Relaxed crystal structures

LiNb4S8 (R3m), relaxed in r2SCAN:
{"group": "R3m", "cell": {"a": 3.367, "c": 77.11}, "sites": [["Li", "3a", 0, 0, 0], ["Nb", "3a", 0, 0, 0.0397], ["Nb", "3a", 0, 0, 0.1198], ["Nb", "3a", 0, 0, 0.5356], ["Nb", "3a", 0, 0, 0.6159], ["S", "3a", 0, 0, 0.1821], ["S", "3a", 0, 0, 0.2224], ["S", "3a", 0, 0, 0.433], ["S", "3a", 0, 0, 0.4733], ["S", "3a", 0, 0, 0.6855], ["S", "3a", 0, 0, 0.7259], ["S", "3a", 0, 0, 0.9296], ["S", "3a", 0, 0, 0.9696]]}

Li7Nb12O24 (P-1), relaxed in r2SCAN:
{"group": "P-1", "cell": {"a": 5.083, "b": 8.796, "c": 10.859, "alpha": 82.25, "beta": 76.83, "gamma": 90}, "sites": [["Li", "1a", 0, 0, 0], ["Li", "2i", 0.0011, 0.3344, 0.999], ["Li", "2i", 0.2593, 0.0833, 0.4998], ["Li", "2i", 0.2597, 0.4169, 0.4996], ["Nb", "2i", 0.0391, 0.13, 0.2532], ["Nb", "2i", 0.0383, 0.4526, 0.2533], ["Nb", "2i", 0.0446, 0.7908, 0.2528], ["Nb", "2i", 0.4546, 0.708, 0.7521], ["Nb", "2i", 0.4696, 0.0425, 0.7534], ["Nb", "2i", 0.4691, 0.3729, 0.7532], ["O", "2i", 0.142, 0.6009, 0.3717], ["O", "2i", 0.1417, 0.942, 0.3715], ["O", "2i", 0.1603, 0.2713, 0.3726], ["O", "2i", 0.2221, 0.1883, 0.8696], ["O", "2i", 0.2253, 0.5192, 0.87], ["O", "2i", 0.2251, 0.8578, 0.8699], ["O", "2i", 0.2479, 0.6437, 0.1354], ["O", "2i", 0.2473, 0.9778, 0.1354], ["O", "2i", 0.2555, 0.3109, 0.135], ["O", "2i", 0.3437, 0.2278, 0.6317], ["O", "2i", 0.3592, 0.5543, 0.6305], ["O", "2i", 0.3588, 0.9026, 0.6306]]}

LiNb2Se4 (P-3m1), relaxed in r2SCAN:
{"group": "P-3m1", "cell": {"a": 3.51, "c": 13.297}, "sites": [["Li", "1a", 0, 0, 0], ["Nb", "2c", 0, 0, 0.2569], ["Se", "2d", "1/3", "2/3", 0.1308], ["Se", "2d", "1/3", "2/3", 0.3791]]}

LiNb2Te4 (P3m1), relaxed in r2SCAN:
{"group": "P3m1", "cell": {"a": 3.744, "c": 15.595}, "sites": [["Li", "1a", 0, 0, 0], ["Nb", "1a", 0, 0, 0.2397], ["Nb", "1b", "1/3", "2/3", 0.7392], ["Te", "1c", "2/3", "1/3", 0.1239], ["Te", "1c", "2/3", "1/3", 0.3544], ["Te", "1c", "2/3", "1/3", 0.6244], ["Te", "1c", "2/3", "1/3", 0.8559]]}

Li9Nb14S28 (P-1), relaxed in r2SCAN:
{"group": "P-1", "cell": {"a": 5.828, "b": 12.144, "c": 13.352, "alpha": 104.18, "beta": 90, "gamma": 103.86}, "sites": [["Li", "1a", 0, 0, 0], ["Li", "2i", 0.0705, 0.1421, 0.4998], ["Li", "2i", 0.2137, 0.4278, 0.5001], ["Li", "2i", 0.284, 0.57, 0.9998], ["Li", "2i", 0.4244, 0.8507, 0.9999], ["Nb", "2i", 0.0354, 0.0716, 0.2496], ["Nb", "2i", 0.11, 0.2145, 0.7509], ["Nb", "2i", 0.1794, 0.3569, 0.2493], ["Nb", "2i", 0.2502, 0.5, 0.7497], ["Nb", "2i", 0.3234, 0.6436, 0.2512], ["Nb", "2i", 0.3918, 0.7856, 0.7492], ["Nb", "2i", 0.4659, 0.9285, 0.2508], ["S", "2i", 0.0059, 0.6777, 0.3702], ["S", "2i", 0.0284, 0.3912, 0.8699], ["S", "2i", 0.1138, 0.8937, 0.1296], ["S", "2i", 0.137, 0.6088, 0.6296], ["S", "2i", 0.1483, 0.9627, 0.3696], ["S", "2i", 0.1705, 0.6768, 0.87], ["S", "2i", 0.2577, 0.1803, 0.1294], ["S", "2i", 0.2809, 0.8945, 0.6306], ["S", "2i", 0.292, 0.2484, 0.3701], ["S", "2i", 0.3155, 0.9633, 0.8716], ["S", "2i", 0.3994, 0.4656, 0.1299], ["S", "2i", 0.4237, 0.1797, 0.6299], ["S", "2i", 0.4337, 0.5345, 0.3707], ["S", "2i", 0.4581, 0.2493, 0.8706]]}

Li5Nb7S14 (C2/c), relaxed in r2SCAN:
{"group": "C2/c", "cell": {"a": 23.567, "b": 5.829, "c": 16.394, "beta": 128.05}, "sites": [["Li", "4c", 0.25, 0.25, 0], ["Li", "8f", 0.035, 0.2513, 0.5], ["Li", "8f", 0.1754, 0.2501, 0.5], ["Nb", "4e", 0, 0.7508, 0.25], ["Nb", "8f", 0.0714, 0.2488, 0.2504], ["Nb", "8f", 0.143, 0.2479, 0.7505], ["Nb", "8f", 0.2143, 0.2495, 0.2494], ["S", "8f", 0.0197, 0.0837, 0.6296], ["S", "8f", 0.0513, 0.4179, 0.3704], ["S", "8f", 0.0916, 0.4167, 0.1303], ["S", "8f", 0.1229, 0.0839, 0.8711], ["S", "8f", 0.1625, 0.0825, 0.6297], ["S", "8f", 0.195, 0.4162, 0.3714], ["S", "8f", 0.2336, 0.4169, 0.1291]]}

LiNb5Ru6 (Immm), relaxed in r2SCAN:
{"group": "Immm", "cell": {"a": 4.417, "b": 6.262, "c": 13.213}, "sites": [["Li", "2a", 0, 0, 0], ["Nb", "2d", 0.5, 0, 0.5], ["Nb", "4i", 0, 0, 0.3378], ["Nb", "4j", 0.5, 0, 0.1626], ["Ru", "4h", 0, 0.2554, 0.5], ["Ru", "8l", 0, 0.2477, 0.1683]]}
